Relaxed structures from a DFT study of the reaction H2(g) → H* + H* (dissociative adsorption; H goes to the Al adatom and H to the N rest atom) at an adatom and the nearest rest atom (bare Al and bare N) on clean AlN(000-1)-2×2 with Al adatoms

They can include metastable forms and reference structures, such as a clean host or a free molecule. Learned potentials proposed many of the starting structures, and made any amorphous part.

A slab (Al51H20N51), relaxed in r2SCAN+rVV10 with the first 45 atoms held:
122
Lattice="10.7519 0 0 -5.3759 9.3114 0 0 0 27.5" pbc="T T F"
H 0.842 0.057 6
H 2.317 0.795 6
H 7.594 2.252 6
H 6.218 3.161 6
H 7.692 3.899 6
H 2.218 5.356 6
H 0.842 6.265 6
H 2.317 7.003 6
H -3.158 8.459 6
N 1.792 0 6.337
N 7.168 3.104 6.337
N 1.792 6.208 6.337
H 7.168 0 6.707
H -0.896 1.552 6.707
H 4.48 1.552 6.707
H 1.792 3.104 6.707
H -0.896 4.656 6.707
H 4.48 4.656 6.707
H -3.584 6.208 6.707
H -0.896 7.76 6.707
H 4.48 7.76 6.707
Al 1.792 0 8.287
Al 7.168 0 8.287
Al -0.896 1.552 8.287
Al 4.48 1.552 8.287
Al 1.792 3.104 8.287
Al 7.168 3.104 8.287
Al -0.896 4.656 8.287
Al 4.48 4.656 8.287
Al -3.584 6.208 8.287
Al 1.792 6.208 8.287
Al -0.896 7.76 8.287
Al 4.48 7.76 8.287
N 3.584 0 8.875
N 8.96 0 8.875
N 0.896 1.552 8.875
N 6.272 1.552 8.875
N -1.792 3.104 8.875
N 3.584 3.104 8.875
N 0.896 4.656 8.875
N 6.272 4.656 8.875
N -1.792 6.208 8.875
N 3.584 6.208 8.875
N -4.48 7.76 8.875
N 0.896 7.76 8.875
Al 8.959 0.001 10.756
Al 0.897 1.55 10.751
Al 6.274 1.553 10.766
Al 3.583 3.105 10.757
Al 8.957 3.102 10.766
Al 0.898 4.657 10.766
Al 6.273 4.654 10.751
Al -1.793 6.208 10.757
Al 3.582 6.206 10.766
Al -4.477 7.761 10.766
Al 0.897 7.758 10.751
Al -1.794 9.31 10.766
N 1.786 0.011 11.385
N -0.883 1.553 11.382
N 4.481 1.55 11.354
N 1.785 3.093 11.381
N 7.162 3.114 11.385
N -0.896 4.654 11.354
N 4.493 4.656 11.381
N 1.786 6.218 11.385
N 7.161 6.197 11.382
N -0.883 7.76 11.382
N 4.481 7.759 11.354
N 1.785 9.3 11.382
Al 4.479 1.553 13.225
Al -0.895 4.656 13.225
Al 4.48 7.758 13.225
Al 1.784 0.014 13.271
Al -0.879 1.552 13.268
Al 1.784 3.09 13.267
Al 7.16 3.118 13.271
Al 4.496 4.656 13.267
Al 1.784 6.221 13.27
Al 7.159 6.193 13.268
Al -0.879 7.759 13.268
Al 1.784 9.297 13.268
N 8.958 0.004 13.817
N 6.276 1.552 13.818
N 3.582 3.107 13.815
N 8.958 3.1 13.818
N 0.9 4.655 13.816
N -1.794 6.211 13.817
N 3.582 6.204 13.816
N -4.476 7.759 13.818
N -1.794 9.307 13.818
N 0.896 1.552 14.024
N 6.272 4.656 14.023
N 0.896 7.759 14.024
Al 3.641 0.098 15.673
Al 6.158 1.551 15.672
Al 3.638 3.012 15.671
Al -1.735 3.202 15.673
Al 0.789 4.655 15.672
Al -1.735 6.11 15.672
Al 3.638 6.299 15.672
Al 6.158 7.759 15.672
Al 3.64 9.213 15.672
Al 0.899 1.558 16.01
Al 6.265 4.656 16.009
Al 0.899 7.753 16.01
N 4.478 1.555 16.249
N -0.893 4.656 16.248
N 4.478 7.756 16.249
N 7.229 0.106 16.43
N 9.733 1.552 16.43
N 7.229 2.997 16.43
N 1.855 3.213 16.436
N 4.355 4.655 16.438
N 1.855 6.098 16.436
N -3.523 6.314 16.43
N -1.019 7.759 16.43
N -3.523 9.205 16.43
Al 8.064 1.552 17.239
Al 2.688 4.655 17.246
Al -2.688 7.759 17.239
H 3.28 4.652 19.263
H 2.528 4.652 19.366

A slab (Al51H20N51), relaxed in r2SCAN+rVV10 with the first 45 atoms held:
122
Lattice="10.7519 0 0 -5.3759 9.3114 0 0 0 27.5" pbc="T T F"
H 0.842 0.057 6
H 2.317 0.795 6
H 7.594 2.252 6
H 6.218 3.161 6
H 7.692 3.899 6
H 2.218 5.356 6
H 0.842 6.265 6
H 2.317 7.003 6
H -3.158 8.459 6
N 1.792 0 6.337
N 7.168 3.104 6.337
N 1.792 6.208 6.337
H 7.168 0 6.707
H -0.896 1.552 6.707
H 4.48 1.552 6.707
H 1.792 3.104 6.707
H -0.896 4.656 6.707
H 4.48 4.656 6.707
H -3.584 6.208 6.707
H -0.896 7.76 6.707
H 4.48 7.76 6.707
Al 1.792 0 8.287
Al 7.168 0 8.287
Al -0.896 1.552 8.287
Al 4.48 1.552 8.287
Al 1.792 3.104 8.287
Al 7.168 3.104 8.287
Al -0.896 4.656 8.287
Al 4.48 4.656 8.287
Al -3.584 6.208 8.287
Al 1.792 6.208 8.287
Al -0.896 7.76 8.287
Al 4.48 7.76 8.287
N 3.584 0 8.875
N 8.96 0 8.875
N 0.896 1.552 8.875
N 6.272 1.552 8.875
N -1.792 3.104 8.875
N 3.584 3.104 8.875
N 0.896 4.656 8.875
N 6.272 4.656 8.875
N -1.792 6.208 8.875
N 3.584 6.208 8.875
N -4.48 7.76 8.875
N 0.896 7.76 8.875
Al 8.96 0.001 10.756
Al 0.897 1.55 10.751
Al 6.274 1.553 10.766
Al 3.584 3.104 10.757
Al 8.957 3.102 10.766
Al 0.898 4.657 10.766
Al 6.273 4.654 10.751
Al -1.793 6.208 10.757
Al 3.582 6.206 10.766
Al -4.477 7.761 10.766
Al 0.897 7.758 10.751
Al -1.794 9.31 10.766
N 1.786 0.011 11.385
N -0.883 1.553 11.382
N 4.481 1.55 11.354
N 1.785 3.093 11.381
N 7.162 3.114 11.385
N -0.896 4.654 11.354
N 4.493 4.656 11.381
N 1.786 6.218 11.384
N 7.161 6.197 11.381
N -0.883 7.76 11.381
N 4.481 7.759 11.354
N 1.785 9.3 11.381
Al 4.48 1.553 13.225
Al -0.895 4.655 13.225
Al 4.48 7.759 13.224
Al 1.784 0.014 13.271
Al -0.879 1.552 13.268
Al 1.784 3.09 13.267
Al 7.16 3.118 13.271
Al 4.496 4.655 13.267
Al 1.784 6.221 13.27
Al 7.16 6.193 13.268
Al -0.879 7.759 13.268
Al 1.784 9.297 13.268
N 8.958 0.004 13.816
N 6.277 1.551 13.817
N 3.582 3.107 13.815
N 8.958 3.1 13.817
N 0.9 4.655 13.816
N -1.794 6.211 13.816
N 3.582 6.204 13.816
N -4.476 7.759 13.817
N -1.794 9.307 13.817
N 0.896 1.552 14.024
N 6.272 4.656 14.023
N 0.896 7.759 14.023
Al 3.641 0.098 15.672
Al 6.159 1.551 15.672
Al 3.637 3.012 15.671
Al -1.735 3.202 15.672
Al 0.79 4.655 15.672
Al -1.735 6.109 15.671
Al 3.638 6.299 15.671
Al 6.158 7.759 15.672
Al 3.641 9.213 15.672
Al 0.9 1.558 16.01
Al 6.265 4.655 16.01
Al 0.9 7.753 16.008
N 4.478 1.555 16.248
N -0.892 4.656 16.248
N 4.478 7.756 16.249
N 7.23 0.106 16.43
N 9.733 1.552 16.429
N 7.229 2.997 16.429
N 1.856 3.213 16.437
N 4.354 4.655 16.436
N 1.855 6.099 16.438
N -3.523 6.313 16.429
N -1.018 7.759 16.429
N -3.522 9.205 16.429
Al 8.064 1.552 17.238
Al 2.689 4.655 17.246
Al -2.688 7.759 17.238
H 2.426 5.193 19.246
H 2.745 4.515 19.363
